Relaxed surfaces of BaSnIr2O6 (R-3)

Miller indices refer to the conventional cell with roughly a = 5.5 Å, c = 18.4 Å. A slab's termination, or an adsorbate's site, needn't be the most stable one. Unless it was free, the lattice is the bulk crystal's, which may come from another functional.

A (0001) slab (6 Ba, 12 Ir, 36 O and 6 Sn atoms), relaxed in r2SCAN:
60
Lattice="5.4881 0 0 0 9.5057 0 0 0 34.2575" pbc="T T F"
Ba 0.012 0.069 8.253
O 3.699 0.031 9.971
O 0.925 1.567 10.003
O 3.682 3.187 10.006
O 0.957 4.711 9.983
O 3.638 6.352 9.96
O 0.928 7.982 9.95
Sn 0.003 6.3 10.916
Ir 2.766 7.929 10.921
Sn 2.774 1.64 11.042
Ir 0.013 3.182 10.958
Ir 2.757 4.767 10.97
Ir 0.021 0.005 11.056
O 1.865 6.388 11.927
O 4.632 1.581 12.03
O 1.822 3.217 12.003
O 4.589 4.723 11.974
O 4.554 7.938 11.961
O 1.844 9.487 11.986
Ba 2.746 7.886 14.05
Ba 0.013 3.211 14.057
O 0.907 1.621 16.131
O 3.694 3.157 16.13
O 0.89 4.73 16.13
O 3.651 6.371 16.126
O 0.949 7.91 16.125
O 3.63 9.481 16.127
Sn 0 0 17.129
Ir 2.744 1.584 17.086
Sn 2.744 4.753 17.129
Ir 0 6.338 17.084
Ir 0 3.168 17.174
Ir 2.744 7.922 17.171
O 1.858 0.024 18.13
O 4.539 1.596 18.132
O 1.837 3.135 18.132
O 4.598 4.776 18.127
O 1.794 6.348 18.128
O 4.581 7.885 18.127
Ba 2.742 1.62 20.208
Ba 5.476 6.294 20.2
O 0.856 7.925 22.227
O 3.644 0.018 22.272
O 0.934 1.568 22.297
O 3.623 3.118 22.33
O 0.899 4.782 22.283
O 3.666 6.289 22.254
Sn 2.714 7.865 23.215
Ir 5.467 9.501 23.202
Ir 2.722 1.576 23.336
Sn 5.485 3.205 23.341
Ir 2.732 4.739 23.288
Ir 5.475 6.323 23.299
O 4.56 1.524 24.307
O 1.85 3.154 24.298
O 4.532 4.795 24.274
O 1.806 6.318 24.252
O 4.563 7.939 24.255
O 1.789 9.474 24.286
Ba 5.476 9.437 26.004

A (0001) slab (3 Ba, 6 Ir, 18 O and 3 Sn atoms), relaxed in r2SCAN with the first 10 atoms held:
30
Lattice="5.4881 0 0 -2.744 4.7528 0 0 0 32.1818" pbc="T T F"
O 0.907 1.62 14.052
O -1.795 3.157 14.052
O 0.888 4.729 14.052
Ir 2.744 1.584 15.009
Sn 0 0 15.053
Ir 0 3.169 15.097
O 1.856 0.024 16.054
O 4.539 1.596 16.054
O 1.837 3.133 16.054
Ba 2.744 1.584 18.129
O 0.831 1.558 7.953
O -1.81 3.254 7.953
O 0.979 4.693 7.953
Sn 2.744 1.584 8.797
Ir 0 0 8.922
Ir 0 3.169 8.851
O -0.905 1.596 9.889
O 1.815 3.171 9.889
O -0.91 4.739 9.889
Ba 0 3.169 11.902
O 3.649 0.04 20.281
O 0.954 1.572 20.281
O 3.629 3.14 20.281
Ir 0 0 21.228
Ir 2.744 1.584 21.326
Sn 0 3.169 21.267
O 1.788 0.009 22.281
O 4.586 1.544 22.281
O 1.858 3.2 22.281
Ba 0 0 24.234
